Relaxed crystal structures

SrCuTeF (P21/m), no spin, relaxed in r2SCAN:
{"group": "P2_1/m", "cell": {"a": 4.26, "b": 4.242, "c": 9.172, "beta": 91.74}, "sites": [["Sr", "2e", 0.2378, 0.25, 0.3543], ["Cu", "2e", 0.8012, 0.25, 0.0015], ["Te", "2e", 0.2751, 0.25, 0.8272], ["F", "2e", 0.7482, 0.25, 0.5001]]}
